Relaxed structures from a DFT study of CH2CHCHCCHCH adsorbed on Cu(111)

They can include metastable forms and reference structures, such as a clean host or a free molecule. Learned potentials proposed many of the starting structures, and made any amorphous part.

A slab (C6Cu64H6), relaxed in rev-vdW-DF2 with the first 32 atoms held:
76
Lattice="10.2041 0 0 -5.102 8.837 0 0 0 22.5" pbc="T T F"
Cu 1.276 0.736 6
Cu 3.826 0.736 6
Cu 6.378 0.736 6
Cu 8.929 0.736 6
Cu 0 2.946 6
Cu 2.551 2.946 6
Cu 5.102 2.946 6
Cu 7.653 2.946 6
Cu -1.276 5.155 6
Cu 1.275 5.155 6
Cu 3.826 5.155 6
Cu 6.378 5.155 6
Cu -2.551 7.364 6
Cu 0 7.364 6
Cu 2.551 7.364 6
Cu 5.102 7.364 6
Cu 0 0 8.083
Cu 2.551 0 8.083
Cu 5.102 0 8.083
Cu 7.653 0 8.083
Cu -1.276 2.209 8.083
Cu 1.275 2.209 8.083
Cu 3.826 2.209 8.083
Cu 6.378 2.209 8.083
Cu -2.551 4.418 8.083
Cu 0 4.418 8.083
Cu 2.551 4.418 8.083
Cu 5.102 4.418 8.083
Cu -3.827 6.628 8.083
Cu -1.276 6.628 8.083
Cu 1.276 6.628 8.083
Cu 3.826 6.628 8.083
Cu -0.043 1.48 10.148
Cu 7.611 1.485 10.141
Cu -1.295 3.703 10.127
Cu 1.249 3.694 10.131
Cu 3.783 3.696 10.133
Cu 6.352 3.697 10.132
Cu 5.066 5.898 10.135
Cu 3.789 8.12 10.129
Cu 2.55 1.474 10.171
Cu 5.072 1.472 10.183
Cu -2.577 5.925 10.162
Cu -0.024 5.926 10.16
Cu 2.516 5.939 10.182
Cu -3.833 8.107 10.165
Cu -1.307 8.112 10.207
Cu 1.248 8.12 10.178
Cu 5.046 7.358 12.144
Cu 1.212 0.769 12.176
Cu 8.888 0.765 12.223
Cu 6.359 0.875 12.243
Cu -0.04 2.964 12.203
Cu 2.501 2.968 12.209
Cu 5.043 3.015 12.176
Cu 7.628 3.01 12.17
Cu -1.316 5.142 12.178
Cu 1.247 5.136 12.201
Cu 3.779 5.16 12.211
Cu 6.311 5.15 12.191
Cu 3.774 0.776 12.313
Cu -2.659 7.325 12.318
Cu -0.021 7.292 12.25
Cu 2.567 7.35 12.322
C -0.061 8.455 13.829
C 2.442 8.711 13.762
C 6.284 0.176 14.306
C 3.822 0.054 14.41
H 8.373 0.291 14.364
C -2.516 6.693 14.361
H -1.59 6.128 14.489
C -2.478 8.093 14.456
H -3.437 6.177 14.639
H -3.399 8.609 14.75
H 3.816 0.943 15.061
H 6.234 0.839 15.187

A slab (C6Cu64H6), relaxed in rev-vdW-DF2 with the first 32 atoms held:
76
Lattice="10.2041 0 0 -5.102 8.837 0 0 0 22.5" pbc="T T F"
Cu 1.276 0.736 6
Cu 3.826 0.736 6
Cu 6.378 0.736 6
Cu 8.929 0.736 6
Cu 0 2.946 6
Cu 2.551 2.946 6
Cu 5.102 2.946 6
Cu 7.653 2.946 6
Cu -1.276 5.155 6
Cu 1.275 5.155 6
Cu 3.826 5.155 6
Cu 6.378 5.155 6
Cu -2.551 7.364 6
Cu 0 7.364 6
Cu 2.551 7.364 6
Cu 5.102 7.364 6
Cu 0 0 8.083
Cu 2.551 0 8.083
Cu 5.102 0 8.083
Cu 7.653 0 8.083
Cu -1.276 2.209 8.083
Cu 1.275 2.209 8.083
Cu 3.826 2.209 8.083
Cu 6.378 2.209 8.083
Cu -2.551 4.418 8.083
Cu 0 4.418 8.083
Cu 2.551 4.418 8.083
Cu 5.102 4.418 8.083
Cu -3.827 6.628 8.083
Cu -1.276 6.628 8.083
Cu 1.276 6.628 8.083
Cu 3.826 6.628 8.083
Cu 2.513 1.483 10.125
Cu 5.062 1.487 10.132
Cu 3.792 3.705 10.13
Cu 6.345 3.705 10.133
Cu 2.515 5.91 10.144
Cu 5.074 5.925 10.132
Cu -3.859 8.118 10.135
Cu 1.24 8.104 10.146
Cu -0.05 1.5 10.198
Cu 7.643 1.475 10.158
Cu -1.297 3.697 10.161
Cu 1.241 3.719 10.166
Cu -2.556 5.892 10.178
Cu -0.036 5.899 10.207
Cu -1.284 8.098 10.178
Cu 3.781 8.137 10.187
Cu 6.289 0.773 12.144
Cu 7.542 2.964 12.14
Cu 1.267 0.742 12.181
Cu 3.776 0.762 12.212
Cu 2.557 2.94 12.169
Cu 0.007 2.979 12.225
Cu 5.045 2.967 12.203
Cu 3.83 5.17 12.177
Cu 6.306 5.188 12.206
Cu -2.612 7.389 12.214
Cu 2.513 7.392 12.221
Cu 5.061 7.391 12.203
Cu -1.404 5.155 12.32
Cu 1.34 5.177 12.257
Cu -0.061 7.43 12.312
Cu 8.863 0.742 12.368
C 0.953 6.647 13.807
C -0.34 4.481 13.854
H 7.736 2.766 14.143
C 8.723 2.268 14.258
C 0.674 5.384 14.344
C -0.359 3.157 14.363
H 1.695 7.208 14.402
C 8.715 0.887 14.51
H 7.77 0.41 14.772
H 9.619 0.408 14.897
H 0.475 2.809 14.993
H 1.249 5.053 15.226

A slab (C6Cu64H6), relaxed in rev-vdW-DF2 with the first 32 atoms held:
76
Lattice="10.2041 0 0 -5.102 8.837 0 0 0 22.5" pbc="T T F"
Cu 1.276 0.736 6
Cu 3.826 0.736 6
Cu 6.378 0.736 6
Cu 8.929 0.736 6
Cu 0 2.946 6
Cu 2.551 2.946 6
Cu 5.102 2.946 6
Cu 7.653 2.946 6
Cu -1.276 5.155 6
Cu 1.275 5.155 6
Cu 3.826 5.155 6
Cu 6.378 5.155 6
Cu -2.551 7.364 6
Cu 0 7.364 6
Cu 2.551 7.364 6
Cu 5.102 7.364 6
Cu 0 0 8.083
Cu 2.551 0 8.083
Cu 5.102 0 8.083
Cu 7.653 0 8.083
Cu -1.276 2.209 8.083
Cu 1.275 2.209 8.083
Cu 3.826 2.209 8.083
Cu 6.378 2.209 8.083
Cu -2.551 4.418 8.083
Cu 0 4.418 8.083
Cu 2.551 4.418 8.083
Cu 5.102 4.418 8.083
Cu -3.827 6.628 8.083
Cu -1.276 6.628 8.083
Cu 1.276 6.628 8.083
Cu 3.826 6.628 8.083
Cu 7.617 1.479 10.135
Cu 6.34 3.701 10.129
Cu -2.594 5.898 10.148
Cu 5.059 5.903 10.141
Cu -3.847 8.122 10.127
Cu -1.302 8.113 10.131
Cu 1.232 8.114 10.133
Cu 3.801 8.115 10.132
Cu -0.026 1.506 10.162
Cu 2.527 1.507 10.16
Cu 5.067 1.521 10.182
Cu -1.282 3.688 10.166
Cu 1.243 3.693 10.207
Cu 3.799 3.702 10.178
Cu -0.002 5.893 10.171
Cu 2.52 5.891 10.183
Cu 7.596 2.94 12.144
Cu 1.235 0.724 12.178
Cu 3.798 0.717 12.201
Cu 6.33 0.741 12.211
Cu 8.861 0.731 12.191
Cu 2.529 2.873 12.25
Cu -1.339 5.188 12.176
Cu 6.337 5.184 12.222
Cu 3.808 5.294 12.243
Cu -2.591 7.382 12.203
Cu -0.05 7.386 12.209
Cu 2.491 7.434 12.176
Cu 5.076 7.428 12.17
Cu -0.109 2.906 12.318
Cu 5.117 2.932 12.323
Cu 1.223 5.194 12.314
C 2.486 4.035 13.829
C 4.989 4.293 13.763
C 3.728 4.595 14.305
C 0.034 2.268 14.361
C 1.267 4.468 14.41
H 5.817 4.712 14.364
H 0.962 1.705 14.486
C 0.07 3.668 14.455
H -0.886 1.749 14.637
H -0.853 4.181 14.749
H 1.258 5.356 15.063
H 3.677 5.259 15.185

A slab (C6Cu64H6), relaxed in rev-vdW-DF2 with the first 32 atoms held:
76
Lattice="10.2041 0 0 -5.102 8.837 0 0 0 22.5" pbc="T T F"
Cu 1.276 0.736 6
Cu 3.826 0.736 6
Cu 6.378 0.736 6
Cu 8.929 0.736 6
Cu 0 2.946 6
Cu 2.551 2.946 6
Cu 5.102 2.946 6
Cu 7.653 2.946 6
Cu -1.276 5.155 6
Cu 1.275 5.155 6
Cu 3.826 5.155 6
Cu 6.378 5.155 6
Cu -2.551 7.364 6
Cu 0 7.364 6
Cu 2.551 7.364 6
Cu 5.102 7.364 6
Cu 0 0 8.083
Cu 2.551 0 8.083
Cu 5.102 0 8.083
Cu 7.653 0 8.083
Cu -1.276 2.209 8.083
Cu 1.275 2.209 8.083
Cu 3.826 2.209 8.083
Cu 6.378 2.209 8.083
Cu -2.551 4.418 8.083
Cu 0 4.418 8.083
Cu 2.551 4.418 8.083
Cu 5.102 4.418 8.083
Cu -3.827 6.628 8.083
Cu -1.276 6.628 8.083
Cu 1.276 6.628 8.083
Cu 3.826 6.628 8.083
Cu -0.032 1.485 10.14
Cu 5.07 1.49 10.135
Cu -1.316 3.696 10.137
Cu 1.249 3.697 10.132
Cu 3.799 3.72 10.148
Cu -0.034 5.918 10.134
Cu -3.865 8.114 10.143
Cu -1.303 8.118 10.13
Cu 2.505 1.476 10.151
Cu 7.637 1.475 10.161
Cu 6.336 3.713 10.152
Cu -2.605 5.895 10.165
Cu 2.531 5.912 10.158
Cu 5.079 5.914 10.225
Cu 1.271 8.1 10.175
Cu 3.79 8.108 10.195
Cu 1.24 0.767 12.245
Cu 3.78 0.753 12.201
Cu 6.318 0.763 12.204
Cu 5.048 2.935 12.18
Cu -0.042 3.008 12.177
Cu 2.491 2.954 12.16
Cu 7.615 2.966 12.186
Cu 3.752 5.146 12.235
Cu -1.303 5.177 12.204
Cu 1.183 5.159 12.163
Cu -2.545 7.383 12.171
Cu -0.053 7.388 12.21
Cu 8.874 0.843 12.266
Cu 6.397 5.127 12.342
Cu 2.443 7.368 12.331
Cu 5.152 7.403 12.25
C 9.976 0.159 13.745
C 3.588 6.824 13.86
C 3.586 5.459 14.338
H 0.438 0.777 14.374
C 4.531 7.767 14.352
H 2.622 4.982 14.545
C 6.108 5.02 14.465
C 4.741 4.664 14.581
H 6.409 6.06 14.608
H 4.533 3.619 14.849
H 6.829 4.292 14.842
H 5.019 7.52 15.309
